Relaxed surfaces of NaErP2S6 (P-31c)

Miller indices refer to the conventional cell with roughly a = 6.4 Å, c = 13.3 Å. A slab's termination, or an adsorbate's site, needn't be the most stable one. Unless it was free, the lattice is the bulk crystal's, which may come from another functional.

A (0001) slab (2 Er, 2 Na, 4 P and 12 S atoms), relaxed in r2SCAN+rVV10:
20
Lattice="6.4006 0 0 -3.2003 5.5431 0 0 0 25.1136" pbc="T T F"
S 0.861 1.949 7.635
S -1.943 3.823 7.635
S 1.082 5.314 7.635
P 0 3.695 8.211
Er 0 0 9.32
Na 3.2 1.848 9.32
P 0 3.695 10.427
S -0.862 1.948 11.004
S 1.944 3.823 11.004
S -1.082 5.315 11.004
S 4.282 0.228 14.109
S 1.257 1.72 14.109
S 4.062 3.595 14.109
P 3.2 1.848 14.687
Er 0 0 15.793
Na 0 3.695 15.794
P 3.2 1.848 16.902
S 2.118 0.229 17.478
S 5.143 1.72 17.478
S 2.339 3.594 17.478

A (0001) slab with CO added as an adsorbate (1 C, 2 Er, 2 Na, 1 O, 4 P and 12 S atoms), relaxed in r2SCAN+rVV10 with the first 10 atoms held:
22
Lattice="6.4006 0 0 -3.2003 5.5431 0 0 0 25.1136" pbc="T T F"
S 0.861 1.949 6.385
S -1.943 3.823 6.385
S 1.082 5.314 6.385
P 0 3.695 6.961
Er 0 0 8.07
Na 3.2 1.848 8.07
P 0 3.695 9.177
S -0.862 1.948 9.754
S 1.944 3.823 9.754
S -1.082 5.315 9.754
S 4.289 0.227 12.868
S 1.261 1.714 12.868
S 4.062 3.594 12.869
P 3.205 1.845 13.446
Na 0.002 3.691 14.547
Er -3.197 5.541 14.555
P 3.208 1.844 15.662
S 2.127 0.222 16.235
S 5.148 1.719 16.242
S 2.336 3.588 16.232
C -2.404 4.469 19.273
O -3.08 5.347 19.477
